Relaxed point defects in Ca6ZrO8 (Fm-3m)

Each is one defect in a periodic cell, named by the atoms that it adds and removes. Nearby atoms may have rearranged, and its site needn't be the most stable one. Unless it was free, the lattice is the bulk crystal's, which may come from another functional.

One interstitial H atom (Ca6HO8Zr, net moment 1 μB), relaxed in r2SCAN with the lattice free:
16
Lattice="0 -4.7797 -4.7797 -4.7797 -4.7797 0 -4.7797 0 -4.7797" pbc="T T T"
O -4.825 -4.722 -7.385
O -7.215 -7.112 -7.104
Ca -4.825 -7.111 -7.103
Ca -2.435 -4.722 -7.104
O -4.825 -7.393 -4.714
Ca -2.435 -7.112 -4.714
O -7.496 -4.722 -4.714
H -4.82 -4.726 -4.717
O -2.154 -4.722 -4.714
Zr -0.045 -4.722 -4.714
Ca -2.436 -2.332 -4.714
O -4.825 -2.051 -4.714
Ca -2.436 -4.722 -2.324
O -2.435 -2.332 -2.324
Ca -0.046 -2.332 -2.324
O -4.825 -4.722 -2.043
